Relaxed surfaces of MgBeO2 (I-42d)

Miller indices refer to the conventional cell with roughly a = 4.4 Å, c = 7.5 Å. A slab's termination, or an adsorbate's site, needn't be the most stable one. Unless it was free, the lattice is the bulk crystal's, which may come from another functional.

A (102) slab (16 Be, 16 Mg and 32 O atoms), relaxed in r2SCAN+rVV10:
64
Lattice="4.2926 0 0 0 11.5957 0 0 0 24.7501" pbc="T T F"
O 3.388 1.614 7.248
O 3.039 10.055 7.242
Mg 4.166 8.532 7.336
Mg 4.209 11.526 7.305
O 3.583 4.296 7.439
O 3.217 6.933 7.547
Be 4.124 2.882 7.651
Be 4.108 5.702 7.689
Be 2.179 9.976 8.646
Mg 2.178 1.295 8.729
Mg 2.122 4.244 8.715
O 1.037 5.851 8.694
Be 2.13 7.098 8.741
O 1.311 8.544 8.678
O 0.896 2.755 8.826
O 1.112 11.263 8.823
O 3.245 10.038 9.969
O 3.489 1.161 10.202
O 2.962 6.979 10.235
Mg 0.022 8.402 10.17
Be 0.019 11.307 10.157
Be 0.014 2.616 10.259
Mg 4.274 5.515 10.33
O 3.209 3.878 10.392
O 1.077 2.666 11.528
Mg 2.153 1.033 11.625
Mg 2.17 9.718 11.567
O 0.85 11.164 11.597
Be 2.155 3.93 11.69
O 1.33 5.377 11.723
Be 2.148 6.832 11.676
O 1.078 8.098 11.799
O 3.224 6.869 12.951
O 3.476 9.59 13.027
Mg 0.006 2.339 13.125
Be 0.002 8.135 13.074
Be 0.008 11.037 13.06
O 3.224 0.706 13.222
O 2.997 3.803 13.153
Mg 0.024 5.249 13.183
Mg 2.128 9.452 14.42
O 1.063 11.089 14.358
Be 2.16 0.755 14.492
O 1.343 2.211 14.548
O 0.815 7.988 14.515
Be 2.165 3.66 14.593
Mg 2.168 6.565 14.58
O 1.099 4.929 14.781
O 3.042 0.617 15.924
O 3.258 3.705 15.927
Mg 0.032 2.076 16.021
Be 4.276 7.869 16.009
Mg 4.269 10.723 16.035
Be 0.033 4.992 16.104
O 3.457 6.423 16.072
O 3.184 9.116 16.056
Be 1.978 0.489 17.099
Be 1.962 9.265 17.061
O 1.071 8.034 17.204
O 1.437 10.672 17.311
Mg 2.063 3.441 17.445
Mg 2.02 6.435 17.414
O 1.242 1.758 17.502
O 0.893 4.912 17.508

A (103) slab (20 Be, 20 Mg and 40 O atoms), relaxed in r2SCAN+rVV10 with the first 30 atoms held:
80
Lattice="7.8265 0 0 2.3543 8.256 0 0 0 25.4338" pbc="T T F"
Be 2.704 1.461 10.772
Be 3.881 5.589 10.772
O 4.164 2.16 11.177
O 5.341 6.288 11.177
Mg 5.44 0.68 11.328
Mg 6.618 4.808 11.328
O 7.17 1.559 11.606
O 8.347 5.687 11.606
Mg 1.527 4.028 11.883
Mg 2.704 8.156 11.883
O 2.215 0.484 12.034
O 3.392 4.612 12.034
Be 4.263 3.248 12.439
Be 5.44 7.376 12.439
O 5.858 3.653 12.717
O 7.035 7.781 12.717
Be 6.999 2.468 12.995
Be 8.177 6.596 12.995
O 8.459 3.167 13.4
O 9.636 7.295 13.4
Mg 1.909 1.687 13.55
Mg 3.086 5.815 13.55
O 3.639 2.566 13.828
O 4.816 6.694 13.828
Mg 4.645 0.907 14.106
Mg 5.822 5.035 14.106
O 6.51 1.491 14.256
O 7.687 5.619 14.256
Be 7.381 0.127 14.662
Be 8.558 4.255 14.662
O 6.837 0.068 7.044
Mg 0.475 1.376 7.205
Mg 9.585 6.529 7.428
O 2.219 2.224 7.528
O 3.655 6.642 7.737
Be 3.369 1.396 8.199
O 4.901 1.594 8.291
Be 4.582 5.566 8.289
O 6.139 5.674 8.326
Be 6.192 0.62 8.426
O 8.796 5.25 8.713
Be 7.298 4.794 8.788
Mg 2.181 3.688 8.891
O 7.66 1.235 9.043
Mg 3.44 7.947 9.172
O 2.832 0.502 9.422
O 3.946 4.58 9.357
Mg 5.08 3.005 9.584
Mg 6.281 7.182 9.555
O 6.945 3.645 9.806
O 8.14 7.705 9.766
Be 7.829 2.26 10.235
Be 8.979 6.417 10.261
O 1.58 2.668 10.494
O 2.722 6.748 10.524
O 1.165 0.495 14.9
O 2.324 4.697 14.958
Be 4.72 7.736 15.024
Be 3.442 3.518 15.215
O 6.056 8.239 15.641
O 4.928 4.253 15.65
Mg 6.134 2.713 15.84
Mg 7.408 6.826 15.897
O 7.914 3.48 15.984
O 9.2 7.538 16.09
Mg 1.153 1.877 16.289
O 3.03 2.524 16.375
Mg 2.38 5.826 16.631
Be 5.272 5.343 16.786
Be 3.934 1.224 16.988
O 5.516 1.37 17.046
O 4.18 6.366 17.123
Be 6.772 0.483 17.156
Be 7.958 4.474 17.224
O 6.768 5.48 17.171
O 0.304 0.893 17.725
O 1.505 4.566 17.922
Mg 4.175 8.024 18.119
Mg 2.594 2.977 18.236
O 3.129 1.098 18.381
